Relaxed structures from a DFT study of gaseous CaBr; name: calcium monobromide

They can include metastable forms and fragments. An ion may have rearranged or come apart. Learned potentials proposed many of the starting structures.

The neutral form of CaBr (1 Br and 1 Ca atoms, doublet), relaxed in ωB97X-D3(BJ):
2
pbc="F F F"
Ca 1.064 -0.334 -0.637
Br -1.064 0.334 0.637

The cation of CaBr (1 Br and 1 Ca atoms, charge +1, singlet), relaxed in ωB97X-D3(BJ):
2
pbc="F F F"
Ca 1.009 -0.299 -0.633
Br -1.009 0.299 0.633

The anion of CaBr (1 Br and 1 Ca atoms, charge -1, singlet), relaxed in ωB97X-D3(BJ):
2
pbc="F F F"
Ca 1.116 -0.311 -0.669
Br -1.116 0.311 0.669
